Relaxed structures: MgTl2CdF6

In MgTl2CdF6 at 3 GPa, every Mg atom was replaced by Ca or Zn. Each began in the structure of MgTl2CdF6, and the atoms and the lattice relaxed at 3 GPa within its symmetry.

MgTl2CdF6 (P4/mmm), at 3 GPa, relaxed in MS0 (VASP):
{"group": "P4/mmm", "cell": {"a": 4.242, "c": 8.376}, "sites": [["Cd", "1d", 0.5, 0.5, 0.5], ["F", "2e", 0, 0.5, 0.5], ["F", "2f", 0, 0.5, 0], ["F", "2h", 0.5, 0.5, 0.2278], ["Mg", "1c", 0.5, 0.5, 0], ["Tl", "2g", 0, 0, 0.2394]]}

CaTl2CdF6 (P4/mmm), at 3 GPa, relaxed in HSE06 (VASP):
{"group": "P4/mmm", "cell": {"a": 4.407, "c": 8.8}, "sites": [["Ca", "1c", 0.5, 0.5, 0], ["Cd", "1d", 0.5, 0.5, 0.5], ["F", "2e", 0, 0.5, 0.5], ["F", "2f", 0, 0.5, 0], ["F", "2h", 0.5, 0.5, 0.2511], ["Tl", "2g", 0, 0, 0.254]]}

CaTl2CdF6 (P4/mmm), at 3 GPa, relaxed in PBEsol (Quantum ESPRESSO):
{"group": "P4/mmm", "cell": {"a": 4.352, "c": 8.687}, "sites": [["Ca", "1c", 0.5, 0.5, 0], ["Cd", "1d", 0.5, 0.5, 0.5], ["F", "2e", 0, 0.5, 0.5], ["F", "2f", 0, 0.5, 0], ["F", "2h", 0.5, 0.5, 0.2504], ["Tl", "2g", 0, 0, 0.2543]]}

CaTl2CdF6 (P4/mmm), at 3 GPa, relaxed in r2SCAN (VASP):
{"group": "P4/mmm", "cell": {"a": 4.377, "c": 8.738}, "sites": [["Ca", "1c", 0.5, 0.5, 0], ["Cd", "1d", 0.5, 0.5, 0.5], ["F", "2e", 0, 0.5, 0.5], ["F", "2f", 0, 0.5, 0], ["F", "2h", 0.5, 0.5, 0.251], ["Tl", "2g", 0, 0, 0.2545]]}

CaTl2CdF6 (P4/mmm), at 3 GPa, relaxed in MS0 (VASP):
{"group": "P4/mmm", "cell": {"a": 4.398, "c": 8.778}, "sites": [["Ca", "1c", 0.5, 0.5, 0], ["Cd", "1d", 0.5, 0.5, 0.5], ["F", "2e", 0, 0.5, 0.5], ["F", "2f", 0, 0.5, 0], ["F", "2h", 0.5, 0.5, 0.2513], ["Tl", "2g", 0, 0, 0.2543]]}

ZnTl2CdF6 (P4/mmm), at 3 GPa, relaxed in HSE06 (VASP):
{"group": "P4/mmm", "cell": {"a": 4.29, "c": 8.446}, "sites": [["Cd", "1d", 0.5, 0.5, 0.5], ["F", "2e", 0, 0.5, 0.5], ["F", "2f", 0, 0.5, 0], ["F", "2h", 0.5, 0.5, 0.2308], ["Tl", "2g", 0, 0, 0.2374], ["Zn", "1c", 0.5, 0.5, 0]]}

ZnTl2CdF6 (P4/mmm), at 3 GPa, relaxed in PBEsol (Quantum ESPRESSO):
{"group": "P4/mmm", "cell": {"a": 4.239, "c": 8.341}, "sites": [["Cd", "1d", 0.5, 0.5, 0.5], ["F", "2e", 0, 0.5, 0.5], ["F", "2f", 0, 0.5, 0], ["F", "2h", 0.5, 0.5, 0.2311], ["Tl", "2g", 0, 0, 0.2372], ["Zn", "1c", 0.5, 0.5, 0]]}

ZnTl2CdF6 (P4/mmm), at 3 GPa, relaxed in r2SCAN (VASP):
{"group": "P4/mmm", "cell": {"a": 4.256, "c": 8.367}, "sites": [["Cd", "1d", 0.5, 0.5, 0.5], ["F", "2e", 0, 0.5, 0.5], ["F", "2f", 0, 0.5, 0], ["F", "2h", 0.5, 0.5, 0.2308], ["Tl", "2g", 0, 0, 0.2379], ["Zn", "1c", 0.5, 0.5, 0]]}

ZnTl2CdF6 (P4/mmm), at 3 GPa, relaxed in MS0 (VASP):
{"group": "P4/mmm", "cell": {"a": 4.28, "c": 8.406}, "sites": [["Cd", "1d", 0.5, 0.5, 0.5], ["F", "2e", 0, 0.5, 0.5], ["F", "2f", 0, 0.5, 0], ["F", "2h", 0.5, 0.5, 0.2304], ["Tl", "2g", 0, 0, 0.2371], ["Zn", "1c", 0.5, 0.5, 0]]}
